Relaxed structures: P-3m1 SrZn2As2(0001) on F-43m InP(111)B

4 cells of SrZn2As2(0001) on 4 of InP(111)B, with [1-210] along [10-1]; the film is strained by −1.0% and −1.0% in the plane and +0.7% along its normal. The learned potential PET-MAD placed the film on the substrate, for up to three pairs of terminations. DFT then relaxed up to 6 Å on each side of the interface, with the rest of the substrate held and the rest of the film rigid, and the same atoms of each slab alone.

The interface (32 As, 28 In, 28 P, 16 Sr and 32 Zn atoms), relaxed in r2SCAN+rVV10:
136
Lattice="8.3241 0 0 -4.162 7.2089 0 0 0 64" pbc="T T F"
In 4.173 2.575 6.728
In -2.222 5.916 6.727
In 2.248 5.921 6.726
P 0.015 0.289 6.844
P -1.818 3.456 6.843
P 1.844 3.461 6.84
P 0.013 7.205 6.912
In 0.009 0.018 9.431
In -2.058 3.595 9.431
In 2.071 3.595 9.429
In 0.01 7.208 9.521
P 2.083 1.206 10.319
P 6.259 1.204 10.32
P 0.007 4.796 10.32
P 4.169 4.805 10.3
In 2.081 1.202 12.86
In 6.243 1.202 12.86
In 0 4.806 12.86
In 4.162 4.806 12.86
P 0 2.403 13.709
P 4.162 2.403 13.709
P -2.081 6.007 13.709
P 2.081 6.007 13.709
In 0 2.403 16.258
In 4.162 2.403 16.258
In -2.081 6.007 16.258
In 2.081 6.007 16.258
P 0 0 17.108
P 4.162 0 17.108
P -2.081 3.604 17.108
P 2.081 3.604 17.108
In 0 0 19.656
In 4.162 0 19.656
In -2.081 3.604 19.656
In 2.081 3.604 19.656
P 2.081 1.202 20.506
P 6.243 1.202 20.506
P 0 4.806 20.506
P 4.162 4.806 20.506
In 2.081 1.202 23.055
In 6.243 1.202 23.055
In 0 4.806 23.055
In 4.162 4.806 23.055
P -0.001 2.399 23.91
P 4.164 2.398 23.91
P -2.08 6.007 23.918
P 2.082 6.013 23.876
In 2.073 6.073 26.407
In -0.046 2.367 26.463
In 4.191 2.363 26.462
In -2.088 6.004 26.475
P 2.074 3.626 27.153
P 6.234 3.6 27.327
P -0.007 7.188 27.358
P 4.158 7.191 27.356
Zn 6.26 3.55 29.621
In 2.091 3.849 29.625
Zn 0.149 7.077 29.667
Zn 4.015 7.072 29.664
Zn 2.07 1.071 30.457
As -0.003 2.42 30.806
As 4.153 2.377 30.798
As -2.079 5.898 30.816
As 2.081 6.143 30.873
Sr 6.228 3.584 32.918
Sr -0.015 7.179 32.943
Sr 4.157 7.184 32.939
Sr 2.071 3.621 32.967
As 2.068 1.193 34.918
As 6.23 1.19 34.91
As -0.02 4.791 34.92
As 4.155 4.794 34.919
Zn -0.011 2.39 35.639
Zn 4.151 2.39 35.639
Zn -2.092 5.994 35.639
Zn 2.07 5.994 35.639
Zn 2.07 1.188 37.508
Zn 6.232 1.188 37.508
Zn -0.011 4.793 37.508
Zn 4.151 4.793 37.508
As -0.011 2.39 38.238
As 4.151 2.39 38.238
As -2.092 5.994 38.238
As 2.07 5.994 38.238
Sr 2.07 3.591 40.221
Sr 6.232 3.591 40.221
Sr -0.011 7.196 40.221
Sr 4.151 7.196 40.221
As 2.07 1.188 42.204
As 6.232 1.188 42.204
As -0.011 4.793 42.204
As 4.151 4.793 42.204
Zn -0.011 2.39 42.935
Zn 4.151 2.39 42.935
Zn -2.092 5.994 42.935
Zn 2.07 5.994 42.935
Zn 2.07 1.188 44.803
Zn 6.232 1.188 44.803
Zn -0.011 4.793 44.803
Zn 4.151 4.793 44.803
As -0.011 2.39 45.533
As 4.151 2.39 45.533
As -2.092 5.994 45.533
As 2.07 5.994 45.533
Sr 2.07 3.591 47.517
Sr 6.232 3.591 47.517
Sr -0.011 7.196 47.517
Sr 4.151 7.196 47.517
As 2.07 1.188 49.499
As 6.232 1.188 49.499
As -0.011 4.793 49.499
As 4.151 4.793 49.499
Zn -0.011 2.39 50.23
Zn 4.151 2.39 50.23
Zn -2.092 5.994 50.23
Zn 2.07 5.994 50.23
Zn 2.07 1.188 52.098
Zn 6.232 1.188 52.098
Zn -0.011 4.793 52.098
Zn 4.151 4.793 52.098
As -0.011 2.39 52.829
As 4.151 2.39 52.829
As -2.092 5.994 52.829
As 2.07 5.994 52.829
Sr 2.067 3.593 54.811
Sr 6.229 3.593 54.811
Sr -0.014 7.197 54.811
Sr 4.148 7.197 54.811
As 2.07 1.185 56.929
As 6.232 1.185 56.929
As -0.011 4.79 56.929
As 4.151 4.79 56.929
Zn -0.011 2.389 57.289
Zn 4.151 2.389 57.289
Zn -2.092 5.994 57.289
Zn 2.07 5.994 57.289

The strained slab of P-3m1 SrZn2As2(0001) alone (32 As, 16 Sr and 32 Zn atoms), relaxed in r2SCAN+rVV10:
80
Lattice="8.3241 0 0 -4.162 7.2089 0 0 0 40.32" pbc="T T F"
Zn 2.079 1.178 6.741
Zn 6.239 1.18 6.74
Zn -0.004 4.783 6.741
Zn 4.159 4.783 6.74
As -0.006 2.379 7.106
As 4.155 2.379 7.104
As -2.086 5.985 7.104
As 2.075 5.985 7.104
Sr 2.075 3.582 9.225
Sr 6.236 3.584 9.226
Sr -0.006 7.187 9.225
Sr 4.155 7.187 9.222
As 2.077 1.178 11.206
As 6.239 1.178 11.206
As -0.004 4.782 11.206
As 4.157 4.783 11.206
Zn -0.003 2.379 11.931
Zn 4.159 2.379 11.931
Zn -2.084 5.984 11.931
Zn 2.078 5.984 11.931
Zn 2.078 1.177 13.799
Zn 6.24 1.177 13.799
Zn -0.003 4.782 13.799
Zn 4.159 4.782 13.799
As -0.003 2.379 14.53
As 4.159 2.379 14.53
As -2.084 5.984 14.53
As 2.078 5.984 14.53
Sr 2.078 3.581 16.512
Sr 6.24 3.581 16.512
Sr -0.003 7.185 16.512
Sr 4.159 7.185 16.512
As 2.078 1.178 18.495
As 6.24 1.178 18.495
As -0.003 4.782 18.495
As 4.159 4.782 18.495
Zn -0.003 2.379 19.226
Zn 4.159 2.379 19.226
Zn -2.084 5.984 19.226
Zn 2.078 5.984 19.226
Zn 2.078 1.177 21.094
Zn 6.24 1.177 21.094
Zn -0.003 4.782 21.094
Zn 4.159 4.782 21.094
As -0.003 2.379 21.825
As 4.159 2.379 21.825
As -2.084 5.984 21.825
As 2.078 5.984 21.825
Sr 2.078 3.581 23.808
Sr 6.24 3.581 23.808
Sr -0.003 7.185 23.808
Sr 4.159 7.185 23.808
As 2.078 1.178 25.791
As 6.24 1.178 25.791
As -0.003 4.782 25.791
As 4.159 4.782 25.791
Zn -0.003 2.379 26.521
Zn 4.159 2.379 26.521
Zn -2.084 5.984 26.521
Zn 2.078 5.984 26.521
Zn 2.078 1.177 28.39
Zn 6.24 1.177 28.39
Zn -0.003 4.782 28.39
Zn 4.159 4.782 28.39
As -0.003 2.379 29.12
As 4.159 2.379 29.12
As -2.084 5.984 29.12
As 2.078 5.984 29.12
Sr 2.075 3.583 31.102
Sr 6.237 3.583 31.102
Sr -0.006 7.187 31.102
Sr 4.156 7.187 31.102
As 2.077 1.175 33.22
As 6.239 1.175 33.22
As -0.004 4.779 33.22
As 4.158 4.779 33.22
Zn -0.004 2.379 33.58
Zn 4.158 2.379 33.58
Zn -2.085 5.983 33.58
Zn 2.077 5.983 33.58

The interface (32 As, 28 In, 28 P, 16 Sr and 32 Zn atoms), relaxed in r2SCAN+rVV10:
136
Lattice="8.3241 0 0 -4.162 7.2089 0 0 0 67.2" pbc="T T F"
P -2.079 6.01 7.39
In -2.077 3.839 8.959
In -3.952 7.098 8.965
In -0.203 7.091 8.966
P 6.247 1.202 9.548
In 2.088 3.614 9.85
P 2.087 1.191 10.139
P -0.014 4.817 10.139
P 4.189 4.822 10.14
In 6.242 1.203 12.328
In 2.081 1.203 12.665
In 0.002 4.806 12.664
In 4.161 4.806 12.666
P 0 2.403 13.425
P 4.162 2.403 13.425
P -2.081 6.007 13.425
P 2.081 6.007 13.425
In 0 2.403 15.973
In 4.162 2.403 15.973
In -2.081 6.007 15.973
In 2.081 6.007 15.973
P 0 0 16.823
P 4.162 0 16.823
P -2.081 3.604 16.823
P 2.081 3.604 16.823
In 0 0 19.372
In 4.162 0 19.372
In -2.081 3.604 19.372
In 2.081 3.604 19.372
P 2.081 1.202 20.221
P 6.243 1.202 20.221
P 0 4.806 20.221
P 4.162 4.806 20.221
In 2.081 1.202 22.77
In 6.243 1.202 22.77
In 0 4.806 22.77
In 4.162 4.806 22.77
P 0 2.403 23.62
P 4.162 2.403 23.62
P -2.081 6.007 23.62
P 2.081 6.007 23.62
In -0.018 2.373 26.168
In 4.155 2.389 26.175
In -2.092 5.994 26.171
In 2.082 6.008 26.168
P 2.053 3.6 27.016
P 6.247 3.593 27.042
P -0.006 7.181 27.036
P 4.16 7.19 27.017
In 2.324 3.431 29.54
In 4.163 0.155 29.584
In 6.072 3.47 29.587
In 4.16 7.179 29.566
P 2.041 1.14 30.528
P 6.286 1.14 30.531
P 4.167 4.823 30.532
Zn 2.062 1.186 32.903
Zn 6.177 1.175 32.904
Zn 4.107 4.734 32.904
Zn -0.04 4.76 33.161
As -0.014 2.354 33.617
As -2.09 5.948 33.6
As 2.055 5.944 33.613
As 4.152 2.345 33.681
Sr 2.077 3.535 35.615
Sr 6.214 3.534 35.622
Sr 4.143 7.147 35.564
Sr -0.016 7.165 35.62
As 2.05 1.135 37.653
As 6.222 1.135 37.654
As -0.026 4.743 37.657
As 4.137 4.749 37.654
Zn -0.015 2.331 38.361
Zn 4.147 2.331 38.361
Zn -2.096 5.936 38.361
Zn 2.066 5.936 38.361
Zn 2.066 1.13 40.23
Zn 6.228 1.13 40.23
Zn -0.015 4.734 40.23
Zn 4.147 4.734 40.23
As -0.015 2.331 40.96
As 4.147 2.331 40.96
As -2.096 5.936 40.96
As 2.066 5.936 40.96
Sr 2.066 3.533 42.943
Sr 6.228 3.533 42.943
Sr -0.015 7.137 42.943
Sr 4.147 7.137 42.943
As 2.066 1.13 44.926
As 6.228 1.13 44.926
As -0.015 4.734 44.926
As 4.147 4.734 44.926
Zn -0.015 2.331 45.657
Zn 4.147 2.331 45.657
Zn -2.096 5.936 45.657
Zn 2.066 5.936 45.657
Zn 2.066 1.13 47.525
Zn 6.228 1.13 47.525
Zn -0.015 4.734 47.525
Zn 4.147 4.734 47.525
As -0.015 2.331 48.255
As 4.147 2.331 48.255
As -2.096 5.936 48.255
As 2.066 5.936 48.255
Sr 2.066 3.533 50.238
Sr 6.228 3.533 50.238
Sr -0.015 7.137 50.238
Sr 4.147 7.137 50.238
As 2.066 1.13 52.221
As 6.228 1.13 52.221
As -0.015 4.734 52.221
As 4.147 4.734 52.221
Zn -0.015 2.331 52.952
Zn 4.147 2.331 52.952
Zn -2.096 5.936 52.952
Zn 2.066 5.936 52.952
Zn 2.066 1.13 54.82
Zn 6.228 1.13 54.82
Zn -0.015 4.734 54.82
Zn 4.147 4.734 54.82
As -0.015 2.331 55.551
As 4.147 2.331 55.551
As -2.096 5.936 55.551
As 2.066 5.936 55.551
Sr 2.063 3.535 57.533
Sr 6.225 3.535 57.533
Sr -0.018 7.139 57.533
Sr 4.144 7.139 57.533
As 2.065 1.127 59.651
As 6.227 1.127 59.651
As -0.016 4.731 59.651
As 4.146 4.731 59.651
Zn -0.016 2.331 60.01
Zn 4.146 2.331 60.01
Zn -2.097 5.936 60.01
Zn 2.065 5.936 60.01
